Relaxed structures from a DFT study of these cases:
- MoCl5 adsorbed on a full inhibitor layer of butanethiol (bound by BuSH + OH* → C4H9S* + H2O; 5.7 per nm²) on wurtzite CoO(0001) with 5.7 bridging OH per nm² (a model of cobalt's native oxide)
- the reaction [C4H9S]* + MoCl5 → Cl* + [C4H9S]MoCl4 at a full inhibitor layer of butanethiol (bound by BuSH + OH* → C4H9S* + H2O; 5.7 per nm²) on wurtzite CoO(0001) with 5.7 bridging OH per nm² (a model of cobalt's native oxide)
- the reaction MoCl5 → MoCl4* + Cl* at a full inhibitor layer of butanethiol (bound by BuSH + OH* → C4H9S* + H2O; 5.7 per nm²) on wurtzite CoO(0001) with 5.7 bridging OH per nm² (a model of cobalt's native oxide)
- MoCl5 adsorbed on a full inhibitor layer of butanethiol (bound by BuSH + OH* → C4H9S* + H2O; 5.7 per nm²), less one molecule per cell, on wurtzite CoO(0001) with 5.7 bridging OH per nm² (a model of cobalt's native oxide)
- the reaction [C4H9S]* + MoCl5 → Cl* + [C4H9S]MoCl4 at a full inhibitor layer of butanethiol (bound by BuSH + OH* → C4H9S* + H2O; 5.7 per nm²), less one molecule per cell, on wurtzite CoO(0001) with 5.7 bridging OH per nm² (a model of cobalt's native oxide)

They can include metastable forms and reference structures, such as a clean host or a free molecule. Learned potentials proposed many of the starting structures, and made any amorphous part.

A slab (C32Co48H80O48S8), relaxed in r2SCAN+rVV10 with the first 40 atoms held:
216
Lattice="12.7368 0 0 -6.3684 11.0304 0 0 0 27.5" pbc="T T F"
H 1.754 0.906 6
H 8.122 0.905 6.001
H 0.161 3.662 6
H 6.529 3.664 6.001
H -1.429 6.42 6.001
H 4.937 6.42 6
H -3.023 9.176 6.001
H 3.343 9.177 6.001
O 1.616 0.841 6.953
O 7.983 0.842 6.953
O 4.662 0.851 7.036
O 11.029 0.853 7.035
O 0.023 3.599 6.952
O 3.07 3.609 7.035
O 6.391 3.6 6.953
O 9.437 3.61 7.036
O -1.568 6.356 6.953
O 1.477 6.366 7.035
O 4.799 6.357 6.953
O 7.845 6.368 7.035
O -3.161 9.113 6.953
O -0.115 9.124 7.035
O 3.206 9.114 6.953
O 6.253 9.125 7.036
Co -0.131 1.685 7.573
Co 6.237 1.686 7.574
Co -1.722 4.443 7.574
Co 4.645 4.444 7.574
Co -3.314 7.199 7.574
Co 3.053 7.201 7.574
Co -4.906 9.958 7.574
Co 1.461 9.959 7.574
Co 3.227 1.888 7.74
Co 9.595 1.89 7.74
Co 1.635 4.645 7.739
Co 8.002 4.647 7.74
Co 0.044 7.403 7.741
Co 6.411 7.405 7.739
Co -1.549 10.16 7.74
Co 4.818 10.162 7.739
O -0.087 1.843 9.529
O 6.283 1.842 9.528
O -1.641 4.586 9.549
O 4.726 4.587 9.546
O -3.22 7.337 9.546
O 3.135 7.344 9.546
O -4.739 10.123 9.519
O 1.622 10.131 9.523
O 3.167 1.801 9.688
O 9.524 1.81 9.69
O 1.615 4.573 9.671
O 7.989 4.579 9.67
O -0.136 7.332 9.661
O 6.226 7.338 9.653
O -1.643 10.084 9.684
O 4.713 10.092 9.685
Co 1.502 0.927 10.188
Co 7.866 0.929 10.207
Co -0.044 3.682 10.192
Co 6.329 3.683 10.174
Co 1.515 6.452 10.202
Co 7.882 6.462 10.185
Co 0.019 9.207 10.193
Co 6.381 9.214 10.175
Co 3.19 3.641 10.35
Co -1.698 6.379 10.337
Co 4.662 6.386 10.319
Co -3.231 9.141 10.307
Co 3.125 9.146 10.312
Co 4.762 0.892 10.356
Co 11.12 0.903 10.353
Co 9.559 3.648 10.359
O 1.4 0.99 12.122
O 7.759 1.01 12.143
O 0.127 3.757 12.111
O 6.516 3.757 12.09
O 1.34 6.533 12.124
O 7.691 6.561 12.102
O 0.156 9.294 12.105
O 6.503 9.307 12.086
O 4.729 0.816 12.32
O 11.075 0.841 12.32
O 3.199 3.578 12.311
O 9.564 3.603 12.326
O -1.686 6.295 12.308
O 4.678 6.313 12.284
O -3.16 9.048 12.276
O 3.184 9.052 12.287
Co 1.664 4.725 12.817
Co 8.021 4.759 12.797
Co -0.199 7.478 12.836
Co 6.151 7.504 12.828
Co -4.678 10.198 12.808
Co 1.696 10.222 12.835
Co 3.055 1.708 12.918
Co 9.405 1.743 12.949
Co -0.125 1.926 12.872
Co 6.225 1.957 12.878
Co 4.862 4.451 12.938
Co -3.367 7.2 12.893
Co 3.006 7.194 12.916
Co -1.522 9.964 12.94
Co 4.817 9.991 12.904
Co -1.513 4.429 12.995
S 2.781 0.112 14.67
S 9.091 0.211 14.727
S -0.507 3.2 14.724
S 5.743 3.274 14.716
S 2.718 5.664 14.689
S 9.004 5.722 14.674
S -0.637 8.762 14.706
S 5.672 8.824 14.681
H 6.812 0.532 15.514
H 6.766 6.145 15.503
H 0.578 0.433 15.618
H 0.494 6.013 15.586
H 3.588 2.987 15.726
H -2.78 8.454 15.731
H 3.512 8.505 15.675
C 7.8 0.701 15.947
C 7.768 6.333 15.895
C 1.591 0.623 15.975
H 11.112 1.477 15.984
C 4.601 2.701 16.022
C 1.502 6.189 15.965
H -1.726 7.059 15.992
H 7.899 7.414 15.982
C -1.766 8.151 16.006
C 4.531 8.273 15.996
H 4.651 1.609 16.052
H 1.711 1.701 16.113
H 7.913 1.773 16.123
H 4.622 7.187 16.079
H 1.625 7.264 16.118
C -1.238 2.469 16.234
H 9.553 3.342 16.182
H -0.396 2.348 16.919
C 10.413 3.321 16.856
H -1.98 4.36 16.927
H 1.358 9.893 17.041
H 1.56 4.355 17.071
H 7.726 4.584 17.129
H -4.707 9.838 17.11
C 7.967 5.647 17.233
H 4.694 10.036 17.199
C 1.607 10.943 17.231
H 4.864 4.394 17.312
C 1.744 5.422 17.252
C 4.847 8.956 17.313
C -4.503 10.905 17.266
C 4.955 3.303 17.369
C -1.397 8.695 17.373
H -1.496 9.786 17.363
H 2.801 5.513 17.531
H 9.024 5.701 17.511
H 5.908 8.817 17.549
H -3.438 10.984 17.51
H 2.661 10.962 17.525
H 6.005 3.091 17.598
H -0.344 8.48 17.58
H 6.066 0.369 18.121
H 6.067 6.166 18.107
H -0.026 0.268 18.222
H 9.879 1.727 18.205
C 10.008 2.815 18.242
H -0.181 5.747 18.153
H 2.938 8.62 18.246
H 3.026 3.022 18.273
C 7.131 6.264 18.346
H -3.316 8.346 18.273
C 1.04 0.398 18.436
C 7.128 0.457 18.375
C 0.873 5.914 18.401
H -2.196 7.01 18.438
H 7.335 7.341 18.393
H 1.206 1.478 18.533
H 7.326 1.529 18.486
H 4.117 1.669 18.488
C 4.069 2.764 18.486
H 9.029 3.229 18.501
H 0.997 6.999 18.503
H 4.098 7.335 18.514
C -2.267 8.103 18.475
C 3.994 8.426 18.46
H -0.737 2.786 19.12
C -1.734 3.177 19.336
H -1.648 4.263 19.435
H 1.152 4.157 19.648
H 0.929 9.702 19.596
H 7.234 4.558 19.679
C 1.22 5.246 19.724
C 7.428 5.633 19.699
H -5.082 9.658 19.666
H 4.341 10.135 19.75
C -4.972 10.743 19.747
C 1.051 10.784 19.692
C 4.381 9.042 19.797
C 4.465 3.292 19.857
H 4.476 4.385 19.868
C -1.878 8.589 19.863
H -1.872 9.68 19.91
H 2.242 5.491 20.022
H 8.479 5.775 19.968
H -3.933 10.946 20.02
H 2.08 10.972 20.008
H 5.468 2.952 20.129
H -0.876 8.244 20.129
H 5.402 8.766 20.07
H 10.697 2.777 20.305
H 6.756 0.093 20.49
H 0.551 5.564 20.525
H 6.815 6.065 20.493
H 0.76 0.053 20.567
H 3.776 2.956 20.634
H -2.571 8.225 20.625
H 3.717 8.718 20.601

A slab (C32Co48H80O48S8), relaxed in r2SCAN+rVV10 with the first 40 atoms held:
216
Lattice="12.7368 0 0 -6.3684 11.0304 0 0 0 27.5" pbc="T T F"
H 1.754 0.906 6
H 8.122 0.905 6.001
H 0.161 3.662 6
H 6.529 3.664 6.001
H -1.429 6.42 6.001
H 4.937 6.42 6
H -3.023 9.176 6.001
H 3.343 9.177 6.001
O 1.616 0.841 6.953
O 7.983 0.842 6.953
O 4.662 0.851 7.036
O 11.029 0.853 7.035
O 0.023 3.599 6.952
O 3.07 3.609 7.035
O 6.391 3.6 6.953
O 9.437 3.61 7.036
O -1.568 6.356 6.953
O 1.477 6.366 7.035
O 4.799 6.357 6.953
O 7.845 6.368 7.035
O -3.161 9.113 6.953
O -0.115 9.124 7.035
O 3.206 9.114 6.953
O 6.253 9.125 7.036
Co -0.131 1.685 7.573
Co 6.237 1.686 7.574
Co -1.722 4.443 7.574
Co 4.645 4.444 7.574
Co -3.314 7.199 7.574
Co 3.053 7.201 7.574
Co -4.906 9.958 7.574
Co 1.461 9.959 7.574
Co 3.227 1.888 7.74
Co 9.595 1.89 7.74
Co 1.635 4.645 7.739
Co 8.002 4.647 7.74
Co 0.044 7.403 7.741
Co 6.411 7.405 7.739
Co -1.549 10.16 7.74
Co 4.818 10.162 7.739
O 6.266 1.836 9.533
O -0.097 1.854 9.523
O -1.641 4.6 9.546
O 4.727 4.59 9.543
O 3.133 7.349 9.546
O -4.743 10.129 9.519
O 1.606 10.125 9.526
O -3.232 7.355 9.552
O 3.174 1.809 9.686
O 9.522 1.81 9.687
O 1.617 4.588 9.669
O 7.981 4.582 9.669
O -0.135 7.347 9.663
O 6.225 7.336 9.652
O -1.666 10.088 9.694
O 4.698 10.099 9.68
Co 1.501 0.939 10.169
Co 7.861 0.931 10.191
Co -0.042 3.691 10.181
Co 6.322 3.681 10.174
Co 1.513 6.464 10.21
Co 7.879 6.464 10.194
Co 0 9.218 10.213
Co 6.369 9.219 10.155
Co 3.186 3.65 10.347
Co 9.559 3.652 10.345
Co -1.704 6.398 10.326
Co 4.658 6.388 10.316
Co -3.25 9.151 10.338
Co 3.118 9.151 10.314
Co 4.749 0.89 10.378
Co 11.121 0.906 10.357
O 1.4 1.037 12.085
O 7.759 1.005 12.128
O 6.512 3.746 12.091
O 0.161 3.776 12.093
O 7.691 6.541 12.117
O 1.338 6.558 12.137
O 0.102 9.32 12.132
O 6.481 9.296 12.062
O 11.085 0.834 12.321
O 3.204 3.58 12.305
O 9.575 3.599 12.307
O -1.686 6.326 12.295
O 4.677 6.304 12.278
O -3.217 9.036 12.332
O 3.172 9.061 12.289
O 4.711 0.811 12.361
Co 1.683 4.748 12.806
Co 8.027 4.734 12.791
Co 6.148 7.49 12.822
Co -4.726 10.215 12.804
Co 1.672 10.221 12.832
Co 3.063 1.715 12.94
Co 9.418 1.731 12.918
Co 6.237 1.941 12.875
Co -0.134 1.962 12.878
Co 4.861 4.443 12.945
Co -1.497 4.462 12.94
Co -3.38 7.167 12.925
Co 3.013 7.207 12.916
Co -0.202 7.497 12.852
Co 4.816 9.983 12.922
Co -1.589 9.961 12.969
S 2.04 0.449 14.633
S 9.109 0.186 14.7
S 5.743 3.234 14.707
S -0.6 3.298 14.707
S 9.009 5.636 14.696
S 2.776 5.672 14.676
S -0.662 8.757 14.745
S 5.7 8.799 14.677
H 6.769 6.004 15.55
H 6.878 0.52 15.597
H 9.996 2.856 15.701
H 0.605 5.999 15.691
H 3.619 2.937 15.803
H 3.581 8.526 15.759
C 7.77 6.233 15.921
H -2.691 8.15 15.896
C 7.886 0.698 15.977
C 4.645 2.645 16.045
C 11.026 2.754 16.049
C 1.631 6.171 16.024
H -1.49 6.879 15.969
H 7.861 7.319 15.994
C 4.606 8.265 16.035
H 4.696 1.553 16.056
H 8.004 1.774 16.131
H 4.673 7.177 16.112
C -1.633 7.956 16.075
H -4.152 9.646 16.117
H 11.226 1.694 16.225
H 1.763 7.242 16.197
C -3.851 10.694 16.203
H -2.765 10.729 16.322
H -1.692 4.646 17.013
H 1.724 4.308 17.068
H 1.567 9.893 17.073
H 0.72 0.256 17.21
H 7.819 4.497 17.172
H 4.867 10.018 17.244
C -1.488 3.605 17.287
H 5.033 4.319 17.32
C 1.935 5.364 17.275
C 8.031 5.569 17.259
C 5.002 8.934 17.34
C 1.76 10.956 17.26
C 1.802 0.312 17.378
H 2.054 1.377 17.416
C 5.087 3.226 17.377
H 9.185 0.008 17.538
H 6.141 2.979 17.545
H 3.006 5.431 17.501
H 9.095 5.653 17.497
C -1.216 8.422 17.458
H 6.071 8.774 17.52
H -1.34 9.508 17.542
H -0.434 3.555 17.579
H -0.149 8.224 17.604
H 6.208 0.365 18.133
H 9.348 3.013 18.106
H 0.068 5.841 18.225
H 6.152 6.026 18.212
C 7.266 0.414 18.418
H 3.215 3.038 18.414
C 7.221 6.174 18.398
H -1.921 6.641 18.435
H 7.377 7.259 18.413
H -3.091 7.938 18.384
H 3.139 8.64 18.374
H 11.026 1.11 18.485
H 4.245 1.628 18.541
C 4.254 2.724 18.549
C 10.369 3.184 18.464
C 1.131 5.832 18.483
H 4.27 7.312 18.547
C -2.029 7.726 18.546
C 4.199 8.407 18.523
H 7.483 1.473 18.605
H 1.402 6.869 18.712
H -4.533 9.621 18.664
C -4.205 10.667 18.696
H -3.113 10.636 18.797
C 10.887 1.944 19.178
H 10.303 4.009 19.181
H 1.066 3.924 19.512
H 0.925 9.583 19.524
H -0.882 2.146 19.643
C 1.351 4.961 19.712
C 1.135 10.642 19.689
H 7.508 4.504 19.752
C 7.608 5.591 19.75
H 0.466 0.294 19.866
C 1.556 0.324 19.909
C 4.771 3.218 19.891
H 4.824 4.31 19.915
C 4.676 8.978 19.851
H 4.605 10.068 19.856
H 1.859 1.373 19.956
H 10.202 1.613 19.962
H 2.402 4.961 20.01
H 8.651 5.825 19.983
C -1.627 8.132 19.956
H 5.723 8.717 20.032
H 2.175 10.725 20.011
H 5.777 2.838 20.085
H -1.701 9.213 20.093
H -0.593 7.845 20.165
H 0.5 10.983 20.509
H 0.762 5.311 20.562
H 6.986 5.986 20.556
H 4.128 2.896 20.713
H -2.263 7.656 20.704
H 4.086 8.601 20.689
H -4.503 10.873 20.839

A slab (C32Cl5Co48H80MoO48S8, net moment 1 μB), relaxed in r2SCAN+rVV10 with the first 40 atoms held:
222
Lattice="12.7368 0 0 -6.3684 11.0304 0 0 0 32.5" pbc="T T F"
H 1.754 0.906 6.001
H 8.122 0.905 6.001
H 0.161 3.662 6
H 6.529 3.664 6.001
H -1.429 6.42 6.001
H 4.937 6.42 6.001
H -3.023 9.176 6.001
H 3.343 9.177 6.001
O 1.616 0.841 6.953
O 7.983 0.842 6.953
O 4.662 0.851 7.036
O 11.029 0.853 7.035
O 0.023 3.599 6.952
O 3.07 3.609 7.035
O 6.391 3.6 6.953
O 9.437 3.61 7.036
O -1.568 6.356 6.953
O 1.477 6.366 7.036
O 4.799 6.357 6.953
O 7.845 6.368 7.035
O -3.161 9.113 6.953
O -0.115 9.124 7.035
O 3.206 9.114 6.953
O 6.253 9.125 7.036
Co -0.131 1.685 7.573
Co 6.237 1.686 7.574
Co -1.722 4.443 7.574
Co 4.645 4.444 7.574
Co -3.314 7.199 7.574
Co 3.053 7.201 7.574
Co -4.906 9.958 7.574
Co 1.461 9.959 7.574
Co 3.227 1.888 7.74
Co 9.595 1.89 7.74
Co 1.635 4.645 7.739
Co 8.002 4.647 7.74
Co 0.044 7.403 7.741
Co 6.411 7.405 7.739
Co -1.549 10.16 7.74
Co 4.818 10.162 7.739
O 6.318 1.805 9.533
O -0.013 1.858 9.504
O 4.714 4.593 9.55
O -1.636 4.665 9.494
O -3.198 7.361 9.537
O -4.737 10.106 9.526
O 7.971 4.567 9.644
O 3.133 7.324 9.558
O 1.515 10.124 9.551
O 3.169 1.83 9.702
O 9.479 1.786 9.677
O 1.603 4.602 9.665
O -0.081 7.344 9.693
O 6.285 7.318 9.657
O -1.668 10.058 9.687
O 4.676 10.096 9.676
Co -0.067 3.725 10.063
Co 6.312 3.653 10.142
Co 6.371 9.214 10.148
Co 1.546 0.892 10.235
Co 11.142 0.946 10.235
Co 9.586 3.658 10.234
Co 7.95 6.447 10.185
Co 3.051 9.151 10.25
Co 4.764 0.867 10.346
Co 7.858 0.894 10.322
Co 1.529 6.443 10.325
Co 4.692 6.402 10.323
Co -0.055 9.2 10.348
Co 3.163 3.675 10.383
Co -1.684 6.441 10.373
Co -3.239 9.131 10.398
O -0.092 3.72 11.876
O 6.511 3.681 12.047
O 7.904 6.412 12.083
O 6.381 9.302 12.062
O 1.466 0.912 12.18
O 11.192 0.974 12.19
O 9.669 3.603 12.152
O 3.04 9.145 12.222
O 4.783 0.789 12.268
O 7.883 0.962 12.307
O 3.189 3.685 12.349
O -1.721 6.318 12.303
O 4.81 6.406 12.284
O 1.429 6.48 12.263
O -3.251 8.982 12.322
O -0.019 9.223 12.278
Co 4.705 10.124 12.542
Co 8.069 4.592 12.713
Co 6.415 7.447 12.745
Co 3.111 1.764 12.836
Co 0.016 2.037 12.755
Co 9.566 1.809 12.868
Co 6.237 1.899 12.908
Co 4.906 4.509 12.909
Co 3.105 7.313 12.907
Co -1.486 4.475 13.016
Co -0.192 7.341 12.953
Co -4.787 10.111 13.035
Co 1.515 10.166 12.982
Co -1.724 9.871 13.205
Co 1.898 4.868 13.282
Co -3.369 7.124 13.29
S 0.31 3.678 14.408
S 3.231 0.242 14.534
S 9.301 5.043 14.584
S 7.603 8.185 14.633
S 5.747 3.302 14.666
Cl 4.717 9.664 14.73
S 3.209 6.092 14.814
S -0.867 8.325 14.872
Cl 10.153 1.921 15.101
S 1.707 10.426 15.296
H 5.854 0.198 15.728
H 3.649 3.367 15.801
H -1.657 6.332 15.91
H 1.076 6.357 15.923
H 6.555 6.491 15.94
H 5.575 7.925 15.89
H 7.432 4.981 16.004
H -2.837 7.629 16.042
H -4.99 10.862 15.98
C 2.373 0.233 16.146
H 4.521 1.861 16.131
C 4.623 2.943 16.057
C 6.585 7.569 16.059
C 0.54 3.33 16.177
C 8.488 5.085 16.243
C 2.096 6.656 16.169
C -1.781 7.384 16.164
H 2.132 7.746 16.171
C 6.793 0.257 16.284
H 7.106 1.301 16.347
H 0.259 2.285 16.282
H 2.275 1.285 16.421
H 1.61 3.426 16.369
Mo 3.69 10.888 16.531
H -1.268 4.331 16.619
H 8.674 6.087 16.621
H 8.426 3.081 16.998
H -3.348 9.428 17.013
C -0.298 4.193 17.099
H 5.284 4.61 17.232
H 0.145 5.183 17.184
C -3.274 10.495 17.233
H -2.21 10.743 17.219
Cl 12.192 0.425 17.284
C 5.179 3.525 17.341
C 8.832 4.045 17.297
H 9.902 3.889 17.394
H 2.524 4.992 17.436
C 7.059 7.984 17.434
H 6.184 3.121 17.484
C 2.592 6.081 17.484
H 8.133 7.812 17.546
H -0.252 9.716 17.536
H 3.656 6.314 17.576
C -1.322 7.641 17.588
H 6.895 9.057 17.561
C 0.359 10.603 17.644
H -0.246 7.487 17.665
H -1.518 8.673 17.862
Cl 3.647 9.055 17.905
H 1.347 10.235 17.909
H -2.066 5.73 18.248
H 6.429 6.148 18.341
Cl 9.334 1.124 18.361
H -1.191 2.728 18.392
H 5.239 7.414 18.389
C -0.503 3.57 18.484
H 3.354 3.691 18.459
C 6.3 7.214 18.51
H 4.106 2.13 18.554
H 1.305 2.378 18.57
C 4.32 3.199 18.555
H 7.164 4.415 18.605
C 8.248 4.498 18.645
C -2.074 6.768 18.581
H -3.122 7.074 18.559
H 1.611 7.643 18.607
H -4.946 10.67 18.581
C -3.863 10.796 18.612
C 1.853 6.584 18.726
C 6.247 0.416 18.816
H 5.168 0.565 18.773
H 2.668 0.822 18.841
H 6.705 1.405 18.76
H 8.447 5.562 18.756
H 0.902 6.059 18.817
H -1 4.304 19.121
C 0.762 3.1 19.18
H 1.434 3.928 19.408
H -3.512 8.889 19.564
C -3.3 9.943 19.735
H -2.221 10.058 19.832
C 4.956 3.585 19.883
C 8.726 3.806 19.917
H 5.184 4.653 19.919
C 6.714 7.569 19.93
H 8.342 2.792 20.012
H 9.814 3.744 19.967
C 2.649 6.408 20.011
C -1.575 6.857 20.017
H 3.578 6.981 19.974
H 0.516 2.602 20.12
H 5.886 3.04 20.052
H -0.566 6.456 20.123
H 7.755 7.303 20.129
H 6.602 8.641 20.112
C 0.262 10.792 20.139
H 2.91 5.363 20.186
H -0.084 9.756 20.183
H 1.348 10.778 20.247
H -1.556 7.889 20.368
H 4.285 3.362 20.716
H -2.227 6.29 20.685
H 6.098 7.042 20.662
H -3.75 10.216 20.692
H 8.379 4.374 20.785
H 2.078 6.757 20.874
H 6.204 0.294 20.992

A slab (C28ClCo48H71O48S7), relaxed in r2SCAN+rVV10 with the first 40 atoms held:
203
Lattice="12.7368 0 0 -6.3684 11.0304 0 0 0 32.5" pbc="T T F"
H 1.754 0.906 6.001
H 8.122 0.905 6.001
H 0.161 3.662 6
H 6.529 3.664 6.001
H -1.429 6.42 6.001
H 4.937 6.42 6.001
H -3.023 9.176 6.001
H 3.343 9.177 6.001
O 1.616 0.841 6.953
O 7.983 0.842 6.953
O 4.662 0.851 7.036
O 11.029 0.853 7.035
O 0.023 3.599 6.952
O 3.07 3.609 7.035
O 6.391 3.6 6.953
O 9.437 3.61 7.036
O -1.568 6.356 6.953
O 1.477 6.366 7.036
O 4.799 6.357 6.953
O 7.845 6.368 7.035
O -3.161 9.113 6.953
O -0.115 9.124 7.035
O 3.206 9.114 6.953
O 6.253 9.125 7.036
Co -0.131 1.685 7.573
Co 6.237 1.686 7.574
Co -1.722 4.443 7.574
Co 4.645 4.444 7.574
Co -3.314 7.199 7.574
Co 3.053 7.201 7.574
Co -4.906 9.958 7.574
Co 1.461 9.959 7.574
Co 3.227 1.888 7.74
Co 9.595 1.89 7.74
Co 1.635 4.645 7.739
Co 8.002 4.647 7.74
Co 0.044 7.403 7.741
Co 6.411 7.405 7.739
Co -1.549 10.16 7.74
Co 4.818 10.162 7.739
O -0.082 1.847 9.527
O 6.285 1.848 9.531
O -1.638 4.579 9.547
O 4.734 4.585 9.548
O -3.228 7.337 9.547
O -4.753 10.121 9.52
O 1.624 10.127 9.524
O 3.136 7.336 9.55
O 3.167 1.8 9.686
O 9.522 1.81 9.69
O 1.621 4.568 9.672
O 7.984 4.59 9.671
O -0.136 7.32 9.656
O 6.225 7.338 9.656
O -1.656 10.092 9.679
O 4.706 10.084 9.684
Co 1.504 0.926 10.186
Co 7.864 0.927 10.204
Co -0.039 3.682 10.198
Co 6.333 3.686 10.194
Co 1.515 6.446 10.207
Co 7.877 6.468 10.206
Co 0.005 9.202 10.159
Co 6.373 9.211 10.192
Co 11.126 0.897 10.333
Co 9.552 3.654 10.347
Co -1.705 6.376 10.327
Co 4.665 6.381 10.329
Co -3.241 9.144 10.302
Co 3.125 9.136 10.319
Co 4.764 0.897 10.359
Co 3.198 3.638 10.351
O 1.407 0.993 12.119
O 7.766 0.998 12.147
O 0.136 3.76 12.119
O 6.546 3.762 12.108
O 1.331 6.519 12.13
O 7.683 6.581 12.127
O 0.118 9.276 12.068
O 6.474 9.314 12.103
O 4.738 0.828 12.323
O 11.094 0.847 12.3
O 3.228 3.568 12.313
O 9.549 3.606 12.314
O -1.697 6.285 12.292
O 4.682 6.298 12.296
O 3.167 9.024 12.3
O -3.177 9.068 12.27
Co 1.687 4.709 12.808
Co 8.039 4.788 12.825
Co -0.218 7.464 12.828
Co 6.13 7.517 12.847
Co -4.702 10.202 12.816
Co 1.658 10.183 12.769
Co 3.061 1.7 12.926
Co 9.438 1.738 12.873
Co -0.113 1.931 12.872
Co 6.242 1.956 12.897
Co -3.361 7.224 12.896
Co 3.001 7.162 12.923
Co -1.543 9.976 12.934
Co 4.783 10.006 12.942
Co -1.523 4.422 12.978
Co 4.89 4.434 12.961
S 2.746 0.11 14.684
Cl 9.012 0.172 14.651
S -0.613 3.157 14.724
S 5.793 3.253 14.744
S 2.711 5.625 14.696
S 9.065 5.787 14.692
S -0.625 8.788 14.67
S 5.616 8.836 14.715
H 0.426 6.023 15.395
H 6.81 6.151 15.503
H 3.375 8.466 15.494
H 0.529 0.463 15.579
H 3.624 2.892 15.7
H 9.263 2.914 15.666
H -2.701 8.544 15.839
H 11.14 1.282 15.853
C 1.396 6.099 15.89
C 7.802 6.422 15.873
H 7.873 7.512 15.873
C 4.361 8.336 15.947
C 1.534 0.627 15.968
C 4.639 2.664 16.034
H 4.744 1.579 16.094
H 1.668 1.699 16.13
C 11.273 2.331 16.125
H 4.498 7.27 16.147
C -1.667 8.285 16.081
H 1.554 7.146 16.164
H -1.6 7.199 16.174
C 9.948 2.95 16.518
H 10.095 4.01 16.743
H 1.345 4.156 16.784
H -0.748 2.38 16.95
H 4.418 10.221 16.964
C 1.449 5.198 17.109
H -4.826 9.818 17.066
C 4.475 9.156 17.216
H -1.322 10.067 17.224
H 4.779 4.408 17.272
H 7.872 4.781 17.253
C 8.026 5.865 17.265
C -4.619 10.879 17.253
C 4.918 3.324 17.371
C -1.217 8.983 17.353
H 9.255 1.17 17.517
H -0.148 8.798 17.512
H -3.565 10.947 17.546
H 2.434 5.286 17.584
H -0.623 5.401 17.641
H 9.068 6.034 17.565
C 9.311 2.246 17.717
H 5.966 3.166 17.65
H 5.458 8.99 17.672
H 8.273 2.586 17.803
H 2.405 9.079 17.775
H 6.056 6.338 17.997
H 12.555 0.276 18.102
C 0.357 5.533 18.118
H 2.962 2.922 18.168
C 3.374 8.814 18.214
C 7.099 6.509 18.289
H 7.248 7.595 18.27
C 0.871 0.358 18.39
H 0.428 6.593 18.389
H 3.353 7.729 18.378
H -3.072 8.694 18.409
H 1.069 1.426 18.541
C 4.006 2.782 18.467
H 4.156 1.699 18.555
C -2.003 8.523 18.576
H -1.881 7.441 18.697
H 11.05 2.105 19.028
C 10.034 2.509 19.032
H 0.341 3.614 19.127
H 10.108 3.583 19.223
C 0.444 4.674 19.372
H 3.602 10.617 19.394
C 3.562 9.535 19.542
H -5.465 9.571 19.576
H 4.117 4.531 19.744
H 7.204 4.896 19.731
C 7.341 5.98 19.695
H -1.673 10.319 19.745
C -5.259 10.639 19.694
C 4.25 3.448 19.814
C -1.555 9.236 19.844
H 9.508 2.057 19.875
H 1.409 4.806 19.868
H 8.363 6.194 20.019
H -0.498 9.041 20.046
H 4.499 9.234 20.017
H -4.22 10.739 20.018
H -0.34 4.924 20.09
H 5.27 3.266 20.161
H 2.749 9.322 20.238
H 6.658 6.427 20.421
H -5.9 11.014 20.495
H 3.565 3.074 20.578
H -2.129 8.915 20.715

A molecule (C4Cl4H9MoS, net moment 1 μB), relaxed in r2SCAN+rVV10:
19
C4Cl4H9MoS
C -2.381 -0.073 1.948
C -1.812 0.602 0.707
C -0.732 -0.246 0.041
C -0.172 0.445 -1.192
S 1.101 -0.551 -2.037
H -2.834 -1.035 1.698
H -1.597 -0.257 2.685
H -3.146 0.544 2.419
H -1.387 1.574 0.975
H -2.615 0.801 -0.01
H 0.08 -0.429 0.75
H -1.141 -1.222 -0.238
H 0.248 1.421 -0.955
H -0.944 0.569 -1.957
Mo 3.134 -0.44 -1.106
Cl 2.475 1.145 0.462
Cl 3.766 -2.005 -2.689
Cl 4.495 1.089 -2.049
Cl 3.463 -1.934 0.547
